Relaxed point defects in Ag2CuPS4 (I-4)

Each is one defect in a periodic cell, named by the atoms that it adds and removes. Nearby atoms may have rearranged, and its site needn't be the most stable one. Unless it was free, the lattice is the bulk crystal's, which may come from another functional.

S in place of one Ag atom (Ag11Cu6P6S25, charge +1), loosely relaxed in r2SCAN:
48
Lattice="-8.4672 2.8224 -5.0021 -2.8224 8.4672 5.0021 2.8224 8.4672 -5.0021" pbc="T T T"
Ag -5.577 11.332 -9.862
Ag -5.609 8.36 -7.459
S -6.352 13.977 -7.496
S -4.156 10.249 -6.409
S -7.177 6.713 -6.255
S -7.335 12.53 -6.323
Ag -2.882 8.494 -5.188
Cu -0.046 11.152 -5.094
Cu -5.67 11.439 -5.126
Cu -5.557 5.682 -5.002
Ag -8.505 8.347 -4.859
Ag -8.517 14.265 -4.68
S -6.677 9.816 -3.815
S -4.516 12.863 -3.757
S -6.594 4.13 -3.704
S 1.091 7.146 -3.685
S -4.477 7.226 -3.717
S -1.17 9.696 -3.732
S -6.607 15.467 -3.711
P -5.579 2.812 -2.554
P -0.094 8.389 -2.604
P -5.581 8.537 -2.561
Ag -8.392 11.267 -2.542
Ag -2.819 11.373 -2.533
P -5.59 14.12 -2.523
Ag -2.865 5.673 -2.433
P -0.027 14.132 -2.342
S -6.927 7.447 -1.507
S -4.296 9.636 -1.357
S -6.906 13.045 -1.357
S -1.262 1.649 -1.294
S -4.347 3.898 -1.275
S -9.98 9.565 -1.251
S -4.299 15.196 -1.309
S -1.232 7.382 -1.23
S -1.327 13.008 -1.232
Ag -5.713 5.747 -0.16
Cu -8.325 8.5 -0.067
Cu -2.872 8.481 -0.022
Ag -5.615 11.332 -0.02
Cu -2.875 14.065 0.054
S -3.806 6.794 1.236
S -7.273 9.959 1.325
S -1.757 9.955 1.341
S -1.819 4.113 1.415
S -3.924 12.573 1.404
Ag -5.549 8.375 2.463
P -2.821 11.259 2.549

S in place of one Ag atom (Ag11Cu6P6S25, charge +2, atomic moments summing to 0.8 μB), loosely relaxed in r2SCAN:
48
Lattice="-8.4672 2.8224 -5.0021 -2.8224 8.4672 5.0021 2.8224 8.4672 -5.0021" pbc="T T T"
Ag -5.619 8.622 -7.688
S -7.008 6.781 -6.453
S -4.069 10.237 -6.44
S -7.102 12.309 -6.356
Cu -5.527 5.69 -5.11
Ag -2.827 8.558 -5.074
Ag -8.247 14.079 -5.097
Cu -5.572 11.215 -5.031
Ag -8.323 8.21 -4.866
Cu -0.284 11.246 -4.759
S 2.066 8.812 -4.657
S -6.533 4.149 -3.779
S 0.896 7.234 -3.841
S -4.554 12.891 -3.838
S -4.494 7.186 -3.732
S -6.667 9.735 -3.697
S -6.705 15.455 -3.725
S -1.334 9.751 -3.415
P -5.538 2.864 -2.575
Ag -8.335 5.616 -2.634
Ag -8.542 11.187 -2.57
P -5.669 14.084 -2.581
Ag -2.946 16.792 -2.555
P -5.6 8.428 -2.51
Ag -2.868 5.729 -2.42
P -0.138 8.5 -2.352
P 0.086 14.109 -2.416
Ag -3.124 11.476 -2.314
S -6.955 12.952 -1.455
S -4.268 3.913 -1.296
S -6.921 7.34 -1.347
S -4.312 9.473 -1.261
S -1.238 12.965 -1.281
S -4.44 15.164 -1.295
S -1.193 7.23 -1.168
S -9.99 9.581 -1.227
S -1.742 1.451 -0.988
Cu -2.869 14.024 -0.168
Ag -5.537 11.363 -0.136
Ag -5.499 5.717 0.006
Cu -2.778 8.354 0.034
Cu -8.382 8.514 -0.019
S -1.636 10.021 1.132
S -1.758 4.299 1.341
S -7.242 10.034 1.261
S -3.891 12.617 1.32
S -3.861 6.951 1.423
P -2.598 11.371 2.301

S in place of one Cu atom (Ag12Cu5P6S25, charge +1), loosely relaxed in r2SCAN:
48
Lattice="-8.4672 2.8224 -5.0021 -2.8224 8.4672 5.0021 2.8224 8.4672 -5.0021" pbc="T T T"
Ag -5.751 8.4 -7.738
Ag -5.753 13.974 -7.582
S -4.183 10.131 -6.656
S -7.231 12.265 -6.446
S -7.209 6.864 -6.31
Ag -2.933 8.613 -5.143
Ag -8.381 8.752 -4.966
Cu -5.575 16.837 -5.004
Cu -5.748 5.792 -4.946
Ag -2.9 13.884 -4.836
S -5.465 11.164 -4.161
S 1.096 7.228 -3.898
S -1.07 9.754 -3.93
S -6.716 4.129 -3.771
S -6.717 15.279 -3.806
S -4.568 7.288 -3.683
S -6.815 9.921 -3.175
S -4.431 12.592 -3.091
P -5.65 2.752 -2.651
P -0.014 8.473 -2.692
Ag -2.899 5.561 -2.524
P -5.77 14.181 -2.39
P -5.567 8.362 -2.279
Ag -2.477 10.773 -2.153
Ag -8.904 11.517 -2.145
S -1.325 7.355 -1.504
S -1.309 1.805 -1.424
S -4.427 3.873 -1.363
S -1.329 12.995 -1.439
S -4.394 15.274 -1.357
S -6.942 7.21 -1.301
S -10.011 9.444 -1.256
S -7.066 13.122 -1.223
S -4.379 9.494 -1.054
Ag 0.008 11.239 -0.245
Cu -2.793 14.176 -0.161
Cu -2.763 2.945 -0.091
Cu -2.653 8.436 -0.004
Ag -5.629 11.504 0.064
S -7.315 10.012 1.135
S -1.638 4.401 1.232
S -3.868 6.901 1.242
S -3.837 12.702 1.248
S -1.702 10.112 1.258
P -2.799 5.606 2.443
Ag -5.609 8.479 2.355
P -2.819 11.388 2.454
Ag -2.775 8.568 4.847

S in place of one P atom (Ag12Cu6P5S25, charge +1), relaxed in r2SCAN:
48
Lattice="-8.4672 2.8224 -5.0021 -2.8224 8.4672 5.0021 2.8224 8.4672 -5.0021" pbc="T T T"
Ag -5.664 8.489 -7.51
S -7.166 6.746 -6.312
S -4.113 10.195 -6.32
S -7.172 12.384 -6.321
Ag -8.467 2.85 -4.988
Cu -5.652 5.62 -5.007
Ag -8.456 8.49 -5
Ag -2.793 8.468 -4.984
Cu -5.613 11.307 -5.025
Ag -2.807 14.097 -5
Cu -5.688 16.913 -5.015
S -6.714 4.11 -3.695
S -4.561 7.179 -3.692
S 1.077 7.174 -3.714
S -6.715 9.773 -3.689
S -1.063 9.767 -3.71
S -4.547 12.788 -3.728
S -6.739 15.425 -3.717
P -5.627 2.816 -2.501
Ag -8.465 5.646 -2.506
Ag -2.806 5.646 -2.505
P -5.641 8.47 -2.499
P -0.008 8.463 -2.506
Ag -8.496 11.247 -2.5
Ag -2.813 11.25 -2.507
S -5.655 14.089 -2.507
P -0.005 14.092 -2.507
S -1.288 1.748 -1.311
S -4.339 3.916 -1.313
S -6.939 7.376 -1.319
S -1.305 7.387 -1.321
S -10.023 9.548 -1.281
S -4.356 9.563 -1.295
S -6.988 13.003 -1.286
S -1.325 13.017 -1.33
S -4.32 15.235 -1.28
Cu -2.813 2.843 -0.011
Cu -2.831 8.466 -0.001
Ag -5.665 11.288 0.022
Ag -0.006 11.32 -0.01
Cu -2.859 14.15 -0.015
S -1.728 4.356 1.306
S -3.899 6.93 1.313
S -7.387 9.97 1.319
S -1.725 9.986 1.307
S -3.894 12.569 1.306
Ag -5.606 8.479 2.508
P -2.807 11.281 2.497

Ag in place of one S atom (Ag13Cu6P6S23, charge +1), loosely relaxed in r2SCAN:
48
Lattice="-8.4672 2.8224 -5.0021 -2.8224 8.4672 5.0021 2.8224 8.4672 -5.0021" pbc="T T T"
Ag -5.642 11.288 -9.975
Ag -5.694 14.22 -7.431
Ag -5.457 8.635 -7.225
S -7.232 12.365 -6.351
S -7.164 6.731 -6.335
S -3.941 10.437 -5.915
Cu -6.055 10.718 -5.409
Cu -5.678 5.561 -5.063
Ag -8.418 8.506 -5.079
Ag -2.847 8.255 -5.002
Ag -8.43 14.203 -5.037
Cu -5.741 16.896 -4.954
Ag -4.463 12.443 -4.106
S -1.037 9.664 -3.826
S -4.695 7.194 -3.73
S -6.785 4.177 -3.599
S 1.145 7.08 -3.646
S -6.867 9.826 -3.566
S -6.786 15.431 -3.595
Ag -2.829 5.733 -2.597
P -0.001 8.412 -2.562
P -5.591 14.033 -2.576
P -5.686 8.502 -2.493
Ag -2.878 17.006 -2.469
P -5.626 2.941 -2.443
Ag -8.603 11.456 -2.351
Ag -2.544 11.064 -2.324
S -1.332 7.383 -1.36
S -1.34 13.037 -1.375
S -4.318 15.182 -1.372
S -1.268 1.72 -1.33
S -4.208 3.962 -1.327
S -10.011 9.553 -1.293
S -4.367 9.621 -1.329
S -6.879 13 -1.279
S -6.945 7.43 -1.215
Ag -5.314 5.834 -0.27
Cu -2.746 2.813 0.011
Cu -2.83 8.516 -0.046
Cu -2.843 14.106 -0.013
Ag -5.696 11.233 0.091
S -1.721 4.396 1.274
S -1.728 10.038 1.253
S -3.915 12.571 1.288
S -3.885 7.026 1.359
S -7.518 10.017 1.385
P -2.818 5.663 2.477
P -2.817 11.298 2.473

Ag in place of one S atom (Ag13Cu6P6S23, charge -1), loosely relaxed in r2SCAN:
48
Lattice="-8.4672 2.8224 -5.0021 -2.8224 8.4672 5.0021 2.8224 8.4672 -5.0021" pbc="T T T"
Ag -5.758 8.756 -7.338
S -7.268 6.714 -6.338
S -3.83 10.055 -6.208
S -6.589 12.666 -6.223
Cu -5.714 10.802 -5.426
Cu -5.86 5.411 -5.162
Cu -0.024 11.27 -4.908
Ag -8.281 13.912 -4.908
Cu -5.95 16.992 -4.935
Ag -2.912 8.023 -4.676
Ag -4.901 13.117 -4.438
S -5.01 7.269 -3.852
S -1.167 9.585 -3.879
S -6.795 3.976 -3.716
S -6.864 10.002 -3.705
S 0.957 7.093 -3.647
S -6.916 15.585 -3.461
Ag -3.226 5.778 -2.686
P -5.729 8.705 -2.561
P -5.612 2.766 -2.535
Ag -8.443 11.722 -2.517
P -5.606 14.251 -2.482
P -0.144 8.43 -2.417
Ag -2.206 11.186 -2.331
Ag -7.78 5.746 -2.123
S -1.59 7.182 -1.464
S -4.248 9.722 -1.534
S -4.263 3.862 -1.387
S -9.999 9.673 -1.434
S -1.33 1.72 -1.295
S -4.294 15.296 -1.255
S -6.825 13.135 -1.162
S -1.216 13.075 -1.185
S -6.88 7.741 -1.128
Ag -5.331 5.83 -0.459
Cu -2.937 8.42 -0.113
Ag -5.589 11.204 -0.056
Ag -0.064 5.743 -0.045
Cu -2.902 14.036 0.011
Ag -0.162 16.802 0.03
S -7.399 9.994 1.21
S -1.846 10.005 1.191
S -4.003 6.948 1.349
S -4.007 12.567 1.336
S -1.736 4.347 1.356
P -2.827 5.655 2.48
Ag -5.7 8.556 2.521
P -2.904 11.279 2.47

Cu in place of one S atom (Ag12Cu7P6S23, charge +1), relaxed in r2SCAN:
48
Lattice="-8.4672 2.8224 -5.0021 -2.8224 8.4672 5.0021 2.8224 8.4672 -5.0021" pbc="T T T"
Ag -5.64 11.294 -9.985
Ag -5.534 8.624 -7.328
S -7.158 6.745 -6.337
S -7.183 12.373 -6.326
S -3.943 10.241 -6.08
Cu -5.89 10.838 -5.325
Cu -5.68 5.61 -5.028
Ag -8.413 8.509 -5.049
Ag -8.437 14.176 -5.032
Cu -5.712 16.916 -4.973
Ag -2.717 8.252 -4.912
Cu -4.655 12.56 -3.919
S 1.109 7.123 -3.68
S -4.633 7.189 -3.712
S -1.031 9.739 -3.742
S -6.761 4.142 -3.62
S -6.805 9.83 -3.587
S -6.765 15.424 -3.648
P -5.612 14.046 -2.58
P -5.622 2.874 -2.472
Ag -2.846 5.676 -2.512
P 0.008 8.435 -2.529
P -5.644 8.498 -2.493
Ag -8.465 5.73 -2.424
Ag -2.713 11.234 -2.442
Ag -8.586 11.42 -2.406
S -1.329 13.034 -1.366
S -4.31 15.171 -1.4
S -1.276 1.726 -1.335
S -4.292 3.932 -1.272
S -1.313 7.39 -1.332
S -10.01 9.56 -1.308
S -4.33 9.627 -1.341
S -6.918 13.026 -1.305
S -6.923 7.437 -1.233
Ag -5.555 5.669 -0.113
Cu -2.734 2.831 0.003
Cu -2.851 8.488 -0.03
Ag -5.658 11.292 0.022
Cu -2.854 14.098 -0.023
S -1.747 10.034 1.248
S -1.699 4.386 1.29
S -3.913 6.961 1.307
S -7.439 10.024 1.327
S -3.919 12.594 1.311
P -2.817 5.656 2.47
Ag -5.663 8.509 2.493
P -2.816 11.301 2.477

Cu in place of one S atom (Ag12Cu7P6S23, charge +3), loosely relaxed in r2SCAN:
48
Lattice="-8.4672 2.8224 -5.0021 -2.8224 8.4672 5.0021 2.8224 8.4672 -5.0021" pbc="T T T"
P -2.815 11.187 -7.489
Ag -5.722 8.448 -7.421
S -6.98 12.517 -6.454
S -7.176 6.757 -6.253
S -4.079 10.032 -6.299
Cu -5.842 10.967 -5.311
Ag -8.379 8.58 -4.959
Cu -5.82 16.915 -4.926
Cu -5.778 5.678 -4.849
Ag -2.764 8.457 -4.807
Cu -6.46 13.209 -4.352
S -0.878 9.73 -3.829
S -6.741 3.962 -3.727
S 1.157 7.143 -3.741
S -6.861 15.381 -3.674
S -4.573 7.205 -3.599
S -6.733 9.934 -3.587
P 0.054 8.398 -2.575
P -5.597 8.597 -2.464
Ag -2.831 5.55 -2.398
Ag -2.506 10.972 -2.385
Ag -8.518 11.393 -2.368
Ag -7.962 5.66 -2.339
P -5.775 14.151 -2.341
S -1.461 13.12 -1.568
S -1.29 1.765 -1.406
S -1.247 7.429 -1.341
S -10.024 9.536 -1.336
S -4.325 9.719 -1.277
S -4.382 15.232 -1.305
S -4.393 3.792 -1.222
S -6.919 7.581 -1.21
S -7.022 13.088 -1.106
Ag -5.317 5.857 -0.413
Ag -0.255 11.374 -0.347
Cu -2.737 8.606 -0.07
Cu -2.654 2.924 -0.022
Cu -2.832 14.129 -0.035
Ag -5.7 11.313 0.14
S -3.819 7.033 1.202
S -1.614 4.368 1.322
S -7.375 9.899 1.345
S -1.641 10.065 1.307
S -3.875 12.629 1.301
P -2.799 5.671 2.375
Ag -5.574 8.377 2.475
P -2.793 11.325 2.469
Ag -2.875 8.484 4.838

Cu in place of one S atom (Ag12Cu7P6S23, charge -1), loosely relaxed in r2SCAN:
48
Lattice="-8.4672 2.8224 -5.0021 -2.8224 8.4672 5.0021 2.8224 8.4672 -5.0021" pbc="T T T"
Ag -5.862 9.007 -7.421
S -7.197 6.792 -6.395
S -3.767 9.942 -6.312
S -6.521 12.466 -6.028
Cu -5.402 10.762 -5.122
Cu -5.91 5.606 -4.997
Cu -0.004 11.293 -4.984
Cu -5.841 17.014 -4.96
Ag -8.172 13.976 -4.899
Ag -2.997 13.812 -4.819
Ag -2.807 8.019 -4.663
Cu -5.47 13.146 -4.269
S 0.84 7.212 -3.817
S -1.302 9.83 -3.793
S -6.793 3.978 -3.696
S -4.805 7.129 -3.635
S -6.796 9.806 -3.648
S -6.939 15.712 -3.468
Ag -3.46 11.507 -3.285
Ag -2.851 5.663 -2.582
Ag -8.344 11.623 -2.563
P -5.549 2.796 -2.536
P -0.136 8.614 -2.536
P -5.707 14.319 -2.467
P -5.671 8.559 -2.437
Ag -7.816 5.657 -1.981
S -9.967 9.629 -1.459
S -4.234 9.691 -1.48
S -4.299 3.956 -1.363
S -1.44 7.38 -1.409
S -1.194 12.875 -1.397
S -1.263 1.75 -1.311
S -4.264 15.275 -1.333
S -6.921 13.222 -1.144
S -6.802 7.612 -1
Cu -2.762 13.967 -0.204
Ag -0.066 5.726 -0.079
Ag -5.581 11.319 -0.144
Cu -2.908 8.457 -0.032
Ag -0.085 16.753 0.008
S -3.972 6.825 1.243
S -7.3 10.046 1.213
S -1.772 10.025 1.22
S -1.642 4.296 1.336
S -3.905 12.598 1.254
P -2.791 5.584 2.448
Ag -5.57 8.536 2.451
P -2.84 11.309 2.457

Cu in place of one S atom (Ag12Cu7P6S23, charge +2, atomic moments summing to 0.8 μB), relaxed in r2SCAN:
48
Lattice="-8.4672 2.8224 -5.0021 -2.8224 8.4672 5.0021 2.8224 8.4672 -5.0021" pbc="T T T"
P -2.82 11.249 -7.489
Ag -5.652 8.533 -7.409
S -7.021 12.444 -6.423
S -7.172 6.767 -6.278
S -3.961 10.05 -6.232
Cu -5.819 10.826 -5.4
Ag -8.373 8.576 -4.999
Cu -5.745 16.901 -4.951
Ag -2.682 8.291 -4.87
Cu -5.8 5.679 -4.844
Cu -6.501 12.911 -4.243
S -0.94 9.72 -3.775
S 1.132 7.134 -3.728
S -4.598 7.235 -3.652
S -6.854 15.424 -3.674
S -6.805 4.061 -3.612
S -6.746 9.911 -3.605
Ag -8.343 5.872 -2.557
Ag -2.837 5.631 -2.474
P 0.048 8.407 -2.546
P -5.612 8.579 -2.465
Ag -8.46 11.465 -2.403
P -5.765 14.066 -2.448
Ag -2.475 10.994 -2.259
S -1.392 13.121 -1.485
S -1.254 1.725 -1.353
S -9.963 9.551 -1.357
S -4.335 15.158 -1.42
S -4.318 3.824 -1.282
S -1.272 7.416 -1.333
S -4.348 9.698 -1.266
S -6.899 7.499 -1.234
S -7.022 13.121 -1.091
Ag -5.213 5.868 -0.393
Ag -0.139 11.445 -0.177
Cu -2.749 8.599 -0.068
Cu -2.696 2.838 -0.006
Cu -2.863 14.119 -0.029
Ag -5.692 11.343 0.094
S -1.692 4.415 1.232
S -3.842 7.066 1.279
S -7.414 9.983 1.286
S -1.665 10.062 1.302
S -3.888 12.611 1.313
P -2.796 5.699 2.412
Ag -5.662 8.497 2.461
P -2.803 11.318 2.491
Ag -2.789 8.436 4.927

Cu in place of one S atom (Ag12Cu7P6S23, charge -2, atomic moments summing to 0.7 μB), loosely relaxed in r2SCAN:
48
Lattice="-8.4672 2.8224 -5.0021 -2.8224 8.4672 5.0021 2.8224 8.4672 -5.0021" pbc="T T T"
Ag -5.815 9.009 -7.479
Ag -4.819 13.905 -6.775
S -7.254 6.81 -6.413
S -3.741 9.968 -6.372
S -6.536 12.53 -5.74
Cu -5.937 5.614 -5.059
Cu -5.358 10.729 -5.134
Cu -0.057 11.34 -5.004
Cu -5.845 17.014 -5.009
Ag -8.343 14.075 -4.944
Ag -2.896 8.064 -4.639
Ag -2.721 13.575 -4.622
Cu -5.154 12.963 -4.086
S -1.288 9.8 -3.858
S 0.862 7.225 -3.799
S -6.799 4.007 -3.712
S -6.783 9.77 -3.669
S -4.862 7.1 -3.643
S -6.957 15.73 -3.513
Ag -3.318 11.335 -3.157
Ag -2.816 5.742 -2.679
P -5.53 2.803 -2.6
Ag -8.308 11.615 -2.626
P -0.105 8.665 -2.529
P -5.721 14.335 -2.533
P -5.718 8.512 -2.416
S -4.245 3.977 -1.491
S -9.965 9.667 -1.491
S -1.438 7.409 -1.42
S -4.29 9.645 -1.443
S -1.235 12.972 -1.374
S -1.312 1.76 -1.325
S -4.349 15.328 -1.303
S -6.971 13.253 -1.21
S -6.828 7.554 -0.988
Ag -5.631 11.374 -0.232
Cu -2.827 14.045 -0.175
Ag -0.101 5.744 -0.067
Cu -2.911 8.462 -0.036
Ag -0.084 16.782 -0.006
S -7.309 10.055 1.132
S -1.797 10.023 1.227
S -3.93 12.572 1.212
S -1.682 4.325 1.332
S -3.978 6.899 1.276
P -2.807 5.621 2.445
P -2.876 11.307 2.446
Ag -5.655 8.529 2.465

Cu in place of one P atom (Ag12Cu7P5S24, charge -4), loosely relaxed in r2SCAN:
48
Lattice="-8.4672 2.8224 -5.0021 -2.8224 8.4672 5.0021 2.8224 8.4672 -5.0021" pbc="T T T"
Ag -5.642 11.307 -9.973
P -2.857 11.217 -7.484
Ag -5.832 14.191 -7.015
S -4.104 10.043 -6.37
S -7.174 6.716 -6.27
S -7.249 12.249 -6.083
Ag -2.971 14.06 -5.065
Cu -5.481 11.22 -5.03
Ag -2.804 8.372 -4.898
Cu -5.808 5.475 -4.842
S -6.679 15.39 -3.974
S -4.69 7.18 -3.716
S -0.929 9.735 -3.689
S -6.727 9.786 -3.688
S -4.439 12.667 -3.739
S 1.25 7.128 -3.516
S -6.916 4.134 -3.426
Ag -2.878 11.05 -2.912
Ag -2.863 5.595 -2.795
Ag -8.372 16.607 -2.753
P -5.673 8.501 -2.473
P 0.06 8.417 -2.441
Cu -5.587 14.143 -2.439
Ag -8.294 11.403 -2.298
Ag -2.756 16.915 -2.277
S -10.051 9.723 -1.503
S -1.385 13.08 -1.494
S -1.273 1.747 -1.367
S -4.321 3.899 -1.37
S -1.373 7.321 -1.406
S -4.355 9.591 -1.292
S -6.967 7.524 -1.216
S -4.2 15.342 -1.176
S -7.038 13.066 -1.092
Cu -8.69 8.654 -0.082
Ag -0.084 11.471 -0.058
Cu -2.775 2.873 -0.037
Ag 0.004 5.703 -0.011
Cu -2.809 8.492 -0.032
Ag -5.644 11.387 -0.011
Cu -2.682 14.275 0.019
S -3.916 6.903 1.144
S -3.767 12.613 1.221
S -1.674 4.339 1.336
S -7.432 10.014 1.278
S -1.698 9.999 1.286
P -2.871 5.676 2.412
P -2.768 11.308 2.46

Cu in place of one P atom (Ag12Cu7P5S24, charge -3, atomic moments summing to 0.9 μB), loosely relaxed in r2SCAN:
48
Lattice="-8.4672 2.8224 -5.0021 -2.8224 8.4672 5.0021 2.8224 8.4672 -5.0021" pbc="T T T"
Ag -5.661 11.333 -9.97
Ag -5.504 8.176 -7.677
P -2.863 11.234 -7.475
Ag -5.814 14.185 -7.108
S -4.129 10.066 -6.352
S -7.157 6.716 -6.28
S -7.253 12.274 -6.133
Ag -2.952 14.101 -5.061
Cu -5.519 11.249 -5.039
Cu -5.751 5.497 -4.895
Ag -2.794 8.431 -4.906
S -6.679 15.39 -3.982
S -4.491 12.723 -3.778
S -4.647 7.171 -3.715
S -6.719 9.767 -3.705
S -0.967 9.765 -3.67
S 1.216 7.131 -3.551
S -6.876 4.14 -3.473
Ag -2.928 11.119 -2.782
Ag -2.875 5.55 -2.714
P 0.04 8.419 -2.462
P -5.657 8.492 -2.493
Cu -5.594 14.156 -2.454
Ag -8.332 11.351 -2.345
Ag -2.71 16.864 -2.329
S -1.378 13.067 -1.473
S -1.278 1.755 -1.366
S -1.37 7.32 -1.407
S -10.059 9.69 -1.445
S -4.351 3.897 -1.322
S -6.961 7.507 -1.252
S -4.364 9.586 -1.282
S -4.206 15.358 -1.172
S -7.026 12.989 -1.139
Cu -8.628 8.636 -0.062
Ag -0.068 11.448 -0.069
Cu -2.774 2.867 -0.029
Ag 0.01 5.689 -0.033
Cu -2.783 8.512 -0.042
Ag -5.681 11.346 0.048
Cu -2.712 14.227 0.002
S -3.895 6.921 1.156
S -3.793 12.596 1.235
S -1.683 4.355 1.325
S -7.427 9.991 1.337
S -1.687 10.002 1.293
P -2.862 5.677 2.423
P -2.769 11.301 2.462

P in place of one Ag atom (Ag11Cu6P7S24, charge +2), loosely relaxed in r2SCAN:
48
Lattice="-8.4672 2.8224 -5.0021 -2.8224 8.4672 5.0021 2.8224 8.4672 -5.0021" pbc="T T T"
Ag -5.644 11.388 -9.77
P -6.458 13.521 -8.271
Ag -5.65 8.373 -7.455
P -2.755 11.243 -7.421
S -7.165 12.527 -6.5
S -7.204 6.678 -6.268
S -4.168 10.201 -6.345
Ag -2.907 8.434 -5.102
Cu -5.651 11.382 -5.068
Cu -5.618 5.636 -4.985
Ag -8.431 8.435 -4.945
Ag -8.428 14.115 -4.901
Cu 0.172 11.103 -4.798
S -4.569 12.907 -3.786
S 1.037 7.13 -3.696
S -4.557 7.2 -3.689
S -1.23 9.707 -3.674
S -6.72 9.831 -3.746
S -6.705 15.458 -3.71
S -6.618 4.17 -3.549
P -0.13 8.374 -2.572
P -5.672 8.499 -2.511
Ag -8.475 11.29 -2.509
Ag -2.964 11.409 -2.496
P -5.649 14.136 -2.531
Ag -2.988 5.616 -2.419
P -0.079 14.183 -2.338
S -7.028 7.409 -1.455
S -1.301 1.614 -1.43
S -1.298 7.36 -1.266
S -4.352 9.597 -1.338
S -6.936 13.041 -1.343
S -1.336 12.996 -1.255
S -4.333 15.211 -1.33
S -10.064 9.64 -1.185
S -4.285 3.795 -1.118
Ag -5.666 5.759 -0.157
Cu -8.413 8.518 -0.031
Cu -2.882 8.467 -0.025
Ag -5.624 11.337 -0.034
Cu -2.897 14.062 0.02
S -3.877 6.876 1.288
S -7.348 10.025 1.307
S -1.751 9.991 1.261
S -3.963 12.601 1.383
S -1.666 4.362 1.471
Ag -5.675 8.407 2.37
P -2.826 11.276 2.472

P in place of one Ag atom (Ag11Cu6P7S24, charge +1, atomic moments summing to 0.7 μB), loosely relaxed in r2SCAN:
48
Lattice="-8.4672 2.8224 -5.0021 -2.8224 8.4672 5.0021 2.8224 8.4672 -5.0021" pbc="T T T"
Ag -5.653 11.423 -9.699
P -6.358 13.599 -8.017
Ag -5.669 8.363 -7.504
P -2.739 11.22 -7.476
S -4.176 10.192 -6.398
S -7.172 12.51 -6.442
S -7.198 6.696 -6.271
Ag -2.902 8.466 -5.13
Cu -5.582 11.396 -5.063
Cu -5.584 5.671 -5.007
Ag -8.434 8.432 -4.926
Ag -8.448 14.155 -4.89
Cu 0.235 11.071 -4.739
S -6.699 9.846 -3.765
S -4.522 12.93 -3.788
S 1.013 7.119 -3.697
S -4.53 7.215 -3.697
S -1.229 9.699 -3.673
S -6.68 15.461 -3.727
S -6.565 4.148 -3.596
P -0.164 8.349 -2.575
P -5.657 8.515 -2.536
Ag -8.519 11.226 -2.512
Ag -2.939 11.398 -2.508
P -5.647 14.126 -2.541
Ag -2.879 16.889 -2.53
Ag -3.031 5.587 -2.387
P -0.098 14.201 -2.385
S -7.005 7.408 -1.492
S -1.282 1.629 -1.375
S -6.964 13.02 -1.393
S -1.333 7.329 -1.268
S -4.352 9.601 -1.342
S -1.343 13.006 -1.273
S -4.369 15.175 -1.294
S -10.107 9.646 -1.187
S -4.298 3.734 -1.141
Ag -5.607 5.738 -0.244
Cu -8.42 8.513 -0.107
Cu -2.881 8.475 -0.021
Ag -5.629 11.353 -0.039
Cu -2.902 14.026 0.024
S -3.947 6.94 1.309
S -7.324 9.968 1.28
S -1.753 10.001 1.27
S -1.771 4.431 1.411
S -3.971 12.593 1.406
P -2.837 11.268 2.501

P in place of one Cu atom (Ag12Cu5P7S24, charge +4), loosely relaxed in r2SCAN:
48
Lattice="-8.4672 2.8224 -5.0021 -2.8224 8.4672 5.0021 2.8224 8.4672 -5.0021" pbc="T T T"
Ag -5.797 8.494 -7.436
S -7.205 6.732 -6.297
S -6.982 12.375 -6.227
S -4.306 10.161 -6.149
P -5.663 11.3 -5.018
Ag -8.4 14.14 -5.003
Ag -2.869 14.096 -5.002
Cu -5.759 5.662 -4.942
Cu -5.74 16.929 -4.944
Ag -2.747 8.477 -4.833
S 1.086 7.102 -3.828
S -6.747 9.968 -3.815
S -4.605 12.653 -3.836
S -6.817 4.135 -3.67
S -4.55 7.146 -3.654
S -0.933 9.81 -3.701
S -6.815 15.453 -3.6
P -0.07 8.283 -2.67
P -5.588 2.974 -2.554
Ag -2.777 5.568 -2.55
Ag -2.782 11.277 -2.622
Ag -8.538 11.357 -2.476
Ag -8.433 5.77 -2.44
P -5.478 8.409 -2.361
P -5.857 14.228 -2.303
S -1.289 1.705 -1.377
S -1.343 7.379 -1.388
S -9.977 9.537 -1.351
S -1.273 12.948 -1.397
S -4.345 3.943 -1.281
S -6.934 7.506 -1.273
S -4.268 9.622 -1.284
S -4.348 15.168 -1.326
S -7.006 13.008 -1.179
Cu -2.727 2.877 -0.082
Ag -0.005 5.714 -0.074
Cu -2.798 13.983 -0.095
Cu -2.792 8.475 0.028
Ag -5.684 11.155 0.116
S -1.66 4.349 1.265
S -3.899 6.899 1.255
S -1.702 10.023 1.255
S -3.911 12.556 1.264
S -7.499 9.954 1.434
P -2.798 5.618 2.443
Ag -5.59 8.422 2.499
P -2.819 11.271 2.465
Ag -2.795 8.449 4.894

P in place of one Cu atom (Ag12Cu5P7S24, charge +2), loosely relaxed in r2SCAN:
48
Lattice="-8.4672 2.8224 -5.0021 -2.8224 8.4672 5.0021 2.8224 8.4672 -5.0021" pbc="T T T"
Ag -5.909 8.078 -7.756
Ag -5.712 13.95 -7.387
S -4.177 9.895 -6.731
S -7.259 6.656 -6.223
S -7.03 12.192 -6.003
Cu -5.615 5.671 -4.952
P -5.465 11.102 -4.96
Ag -2.788 8.781 -4.916
Ag -8.461 14.281 -4.812
S -6.806 9.77 -3.774
S -6.719 4.133 -3.675
S -4.494 7.243 -3.746
S 1.157 7.174 -3.717
S -6.612 15.523 -3.713
S -4.561 13.007 -3.573
S -0.902 9.821 -3.535
P -5.641 2.767 -2.578
Ag -2.848 11.331 -2.601
Ag -2.997 5.463 -2.49
P -0.027 8.288 -2.505
P -5.568 8.454 -2.507
Ag -8.551 11.388 -2.462
P 0.016 14.092 -2.501
Ag -2.829 16.803 -2.506
P -5.641 14.287 -2.38
S -1.373 1.691 -1.39
S -1.396 7.309 -1.37
S -6.971 7.437 -1.436
S -10.001 9.574 -1.311
S -4.349 9.621 -1.345
S -1.31 13.003 -1.332
S -6.964 13.107 -1.322
S -4.495 3.812 -1.186
S -4.376 15.314 -1.122
Ag -0.125 5.617 -0.057
Cu -8.375 8.588 -0.066
Ag -11.252 11.379 -0.063
Cu -2.767 2.872 -0.03
Ag -5.695 5.74 -0.037
Cu -2.849 8.488 -0.029
Ag -5.609 11.408 -0.038
Cu -2.77 14.108 0.013
S -3.868 6.893 1.264
S -7.271 10.042 1.261
S -1.762 10.021 1.255
S -3.901 12.629 1.34
S -1.681 4.287 1.387
P -2.873 11.262 2.496
